Relaxed structures: Fm-3m TiN(100) on P-1 Mg2V2O7(001)

9 cells of TiN(100) on 3 of Mg2V2O7(001), with [013] along [110]; the film is strained by +1.1% and −3.8% in the plane and +0.6% along its normal. The learned potential PET-MAD placed the film on the substrate, for up to three pairs of terminations. DFT then relaxed up to 6 Å on each side of the interface, with the rest of the substrate held and the rest of the film rigid, and the same atoms of each slab alone.

The interface (24 Mg, 54 N, 84 O, 54 Ti and 24 V atoms), relaxed in r2SCAN+rVV10:
240
Lattice="4.1387 5.3092 0 -10.6303 5.3092 0 0 0 46.08" pbc="T T F"
O -2.288 3.109 7.014
O -7.995 8.419 7.014
O -3.072 8.419 7.014
O -9.658 6.157 7.281
O -4.735 6.157 7.281
O 0.188 6.157 7.281
Mg -5.816 4.484 7.592
Mg -0.893 4.484 7.592
Mg -6.6 9.793 7.592
V -3.372 2.268 7.97
V 1.551 2.268 7.97
V -4.157 7.577 7.97
O -4.642 3.264 8.553
O 0.281 3.264 8.553
O -5.426 8.573 8.553
O -6.968 5.15 8.962
O -2.045 5.15 8.962
O 2.878 5.15 8.962
O -2.684 2.033 9.636
O -8.392 7.342 9.636
O -3.469 7.342 9.636
V -7.427 5.978 10.287
V -2.504 5.978 10.287
V 2.418 5.978 10.287
Mg -4.185 3.04 10.778
Mg 0.738 3.04 10.778
Mg -4.969 8.349 10.778
O -0.331 1.285 11.065
O -6.038 6.594 11.065
O -1.115 6.594 11.065
O -8.37 4.901 11.219
O -3.447 4.901 11.219
O 1.476 4.901 11.219
O -5.662 3.85 12.051
O -0.739 3.85 12.051
O -6.446 9.159 12.051
O -3.012 2.145 12.303
O -8.719 7.454 12.303
O -3.796 7.454 12.303
Mg -9.787 5.694 12.513
Mg -4.864 5.694 12.513
Mg 0.059 5.694 12.513
V -1.657 2.856 13.075
V -7.364 8.165 13.075
V -2.441 8.165 13.075
O -0.606 1.557 13.77
O -6.313 6.866 13.77
O -1.39 6.866 13.77
O -7.079 3.76 14.35
O -2.156 3.76 14.35
O 2.767 3.76 14.35
O -9.462 5.254 14.521
O -4.539 5.254 14.521
O 0.384 5.254 14.521
V 0.088 1.019 15.324
V -5.62 6.328 15.324
V -0.697 6.328 15.324
Mg -8.284 4.243 15.834
Mg -3.36 4.243 15.834
Mg 1.562 4.243 15.834
O -4.049 2.345 16.002
O 0.874 2.345 16.002
O -4.833 7.654 16.002
O -7.051 5.884 16.253
O -2.129 5.884 16.253
O 2.794 5.884 16.253
O -9.609 5.246 17.094
O -4.686 5.246 17.094
O 0.237 5.246 17.094
O -6.904 3.476 17.345
O -1.981 3.476 17.345
O -7.688 8.785 17.345
Mg -2.669 1.578 17.513
Mg -8.377 6.887 17.513
Mg -3.454 6.887 17.513
V -6.118 4.802 18.023
V -1.195 4.802 18.023
V 3.728 4.802 18.023
O -7.199 5.876 18.825
O -2.276 5.876 18.825
O 2.647 5.876 18.825
O -3.874 2.061 18.997
O 1.049 2.061 18.997
O -4.658 7.37 18.997
O -5.424 4.264 19.577
O -0.501 4.264 19.577
O -6.208 9.573 19.577
V -4.373 2.966 20.271
V 0.55 2.966 20.271
V -5.157 8.275 20.271
Mg -6.873 5.437 20.834
Mg -1.95 5.437 20.834
Mg 2.973 5.437 20.834
O 1.951 3.659 20.998
O -3.033 3.658 21.093
O -3.816 8.967 21.104
O -0.298 1.879 21.278
O -6.104 7.291 21.274
O -1.217 7.28 21.263
O -0.684 4.44 22.09
O -5.676 4.582 22.25
O -8.227 6.188 22.19
O 1.611 6.162 22.165
Mg -1.771 2.72 22.358
O -3.35 6.215 22.513
Mg -7.644 8.147 22.497
Mg -2.627 8.124 22.473
O -6.326 9.767 22.576
V 0.58 5.092 23.049
V -9.036 5.13 23.262
V -4.634 5.403 23.318
O 1.459 3.749 23.776
O -3.669 9.177 24.01
O -0.223 6.029 24.165
O -5.531 6.487 24.233
O -1.519 2.884 24.349
O -4.064 4.026 24.337
O -9.426 6.171 24.469
Mg 0.358 2.574 25.154
V -2.829 3.303 25.373
V -7.403 3.73 25.789
Mg -6.317 7.163 25.919
Mg -0.796 5.995 26.023
O -0.587 1.07 26.332
O -3.235 1.86 26.342
O 0.476 4.299 26.339
O -2.356 4.668 26.337
O -7.258 5.411 26.315
O -1.996 7.885 26.264
O -7.487 8.728 26.252
V 2.27 5.001 26.446
O -4.689 8.263 26.401
Ti -0.3 1.148 28.197
Ti -7.481 8.822 28.241
Ti 0.323 4.067 28.305
N -0.764 5.914 28.341
Ti -3.161 1.856 28.376
N 1.415 2.305 28.361
N -1.405 2.937 28.429
N -4.247 3.557 28.412
Ti -2.506 4.729 28.371
N 2.06 5.322 28.362
Ti -8.106 5.845 28.382
N -3.584 6.464 28.427
N -6.372 7.038 28.362
Ti -1.868 7.678 28.358
Ti -4.663 8.227 28.423
N -5.718 10.017 28.429
N -7.057 4.081 28.497
Ti -5.309 5.272 28.544
Ti 2.081 5.28 30.403
N -0.322 1.171 30.473
N -3.139 1.748 30.471
Ti 1.406 2.338 30.497
Ti -1.392 2.924 30.506
Ti -4.224 3.509 30.536
Ti -7.078 4.08 30.544
N 0.328 4.112 30.458
N -2.488 4.703 30.479
N -5.318 5.293 30.506
N -8.133 5.88 30.455
Ti -0.743 5.883 30.492
Ti -3.555 6.48 30.538
Ti -6.408 7.093 30.516
N -1.826 7.649 30.481
N -4.668 8.238 30.503
N -7.484 8.827 30.471
Ti -5.752 10.019 30.514
Ti -0.323 1.164 32.615
Ti -3.142 1.756 32.584
N 1.412 2.344 32.635
N -1.404 2.93 32.644
Ti 0.329 4.105 32.579
Ti -2.483 4.699 32.596
Ti -5.314 5.287 32.588
N 2.073 5.291 32.608
Ti -8.138 5.894 32.584
N -0.745 5.879 32.636
N -6.398 7.064 32.645
Ti -1.828 7.643 32.604
Ti -4.666 8.243 32.598
Ti -7.483 8.827 32.624
N -5.745 10.014 32.643
N -4.228 3.519 32.655
N -7.058 4.111 32.663
N -3.569 6.47 32.657
N -0.326 1.161 34.734
N -3.148 1.751 34.734
N 0.332 4.111 34.734
N -2.49 4.701 34.734
N -5.312 5.291 34.734
N -8.134 5.88 34.734
N -1.832 7.65 34.734
N -4.654 8.24 34.734
N -7.476 8.83 34.734
Ti 1.413 2.342 34.763
Ti -1.409 2.932 34.763
Ti -4.232 3.522 34.763
Ti -7.054 4.112 34.763
Ti 2.071 5.292 34.763
Ti -0.751 5.882 34.763
Ti -3.573 6.472 34.763
Ti -6.395 7.062 34.763
Ti -5.737 10.011 34.763
Ti -0.328 1.161 36.852
Ti -3.15 1.751 36.852
N 1.414 2.341 36.873
N -1.408 2.93 36.873
N -4.23 3.52 36.873
N -7.052 4.11 36.873
Ti 0.33 4.11 36.852
Ti -2.492 4.7 36.852
Ti -5.314 5.29 36.852
N 2.073 5.29 36.873
Ti -8.136 5.88 36.852
N -0.75 5.88 36.873
N -3.572 6.47 36.873
N -6.394 7.06 36.873
Ti -1.834 7.65 36.852
Ti -4.656 8.24 36.852
Ti -7.478 8.83 36.852
N -5.736 10.009 36.873
Ti 1.414 2.341 38.866
Ti -1.408 2.93 38.866
Ti -4.231 3.52 38.866
Ti -7.053 4.11 38.866
Ti 2.072 5.29 38.866
Ti -0.75 5.88 38.866
Ti -3.572 6.47 38.866
Ti -6.394 7.06 38.866
Ti -5.736 10.009 38.866
N -0.326 1.162 39.062
N -3.148 1.752 39.062
N 0.333 4.112 39.062
N -2.489 4.702 39.062
N -5.312 5.292 39.062
N -8.134 5.882 39.062
N -1.831 7.651 39.062
N -4.653 8.241 39.062
N -7.475 8.831 39.062

The strained slab of Fm-3m TiN(100) alone (54 N and 54 Ti atoms), relaxed in r2SCAN+rVV10:
108
Lattice="4.1387 5.3092 0 -10.6303 5.3092 0 0 0 24" pbc="T T F"
N 1.423 2.342 6.644
N -1.399 2.932 6.644
N -4.222 3.522 6.644
N -7.044 4.112 6.644
N 2.081 5.292 6.643
N -0.741 5.882 6.644
N -3.563 6.472 6.643
N -6.385 7.062 6.644
N -5.727 10.011 6.644
Ti -0.318 1.163 6.828
Ti -3.14 1.752 6.828
Ti 0.341 4.112 6.828
Ti -2.481 4.702 6.828
Ti -5.303 5.292 6.828
Ti -8.126 5.882 6.828
Ti -1.823 7.652 6.828
Ti -4.645 8.242 6.828
Ti -7.467 8.832 6.828
N -0.317 1.163 8.807
N -3.14 1.753 8.808
Ti 1.423 2.343 8.847
Ti -1.399 2.932 8.847
Ti -4.221 3.523 8.847
Ti -7.043 4.113 8.847
N 0.341 4.112 8.808
N -2.481 4.702 8.807
N -5.303 5.292 8.807
Ti 2.081 5.292 8.847
N -8.125 5.882 8.808
Ti -0.741 5.882 8.847
Ti -3.563 6.472 8.847
Ti -6.385 7.062 8.847
N -1.823 7.652 8.807
N -4.645 8.242 8.807
N -7.467 8.832 8.807
Ti -5.727 10.011 8.847
Ti -0.317 1.163 10.9
Ti -3.139 1.752 10.9
Ti 0.341 4.112 10.9
Ti -2.48 4.702 10.9
Ti -5.303 5.292 10.9
Ti -8.125 5.882 10.9
Ti -1.822 7.651 10.9
Ti -4.645 8.242 10.9
Ti -7.466 8.831 10.9
N 1.423 2.342 10.97
N -1.399 2.932 10.97
N -4.221 3.522 10.97
N -7.043 4.112 10.97
N 2.082 5.292 10.97
N -0.74 5.882 10.97
N -3.563 6.472 10.97
N -6.385 7.062 10.97
N -5.726 10.011 10.97
N -0.316 1.162 13.05
N -3.138 1.752 13.05
N 0.343 4.112 13.05
N -2.48 4.702 13.05
N -5.302 5.292 13.05
N -8.124 5.882 13.05
N -1.821 7.651 13.05
N -4.643 8.241 13.05
N -7.466 8.831 13.05
Ti 1.423 2.343 13.079
Ti -1.399 2.933 13.079
Ti -4.221 3.523 13.079
Ti -7.044 4.113 13.079
Ti 2.081 5.293 13.079
Ti -0.741 5.883 13.079
Ti -3.563 6.473 13.079
Ti -6.385 7.063 13.079
Ti -5.727 10.012 13.079
Ti -0.318 1.162 15.168
Ti -3.14 1.752 15.168
N 1.425 2.342 15.189
N -1.398 2.932 15.189
N -4.22 3.522 15.189
N -7.042 4.111 15.189
Ti 0.34 4.112 15.168
Ti -2.482 4.702 15.168
Ti -5.304 5.291 15.168
N 2.083 5.291 15.189
Ti -8.126 5.881 15.168
N -0.739 5.881 15.189
N -3.562 6.471 15.189
N -6.384 7.061 15.189
Ti -1.823 7.651 15.168
Ti -4.646 8.241 15.168
Ti -7.468 8.831 15.168
N -5.725 10.011 15.189
Ti 1.424 2.342 17.182
Ti -1.398 2.932 17.182
Ti -4.22 3.522 17.182
Ti -7.042 4.112 17.182
Ti 2.082 5.291 17.182
Ti -0.74 5.881 17.182
Ti -3.562 6.471 17.182
Ti -6.384 7.061 17.182
Ti -5.726 10.011 17.182
N -0.315 1.163 17.378
N -3.138 1.753 17.378
N 0.343 4.113 17.378
N -2.479 4.703 17.378
N -5.301 5.293 17.378
N -8.123 5.883 17.378
N -1.821 7.652 17.378
N -4.643 8.242 17.378
N -7.465 8.832 17.378
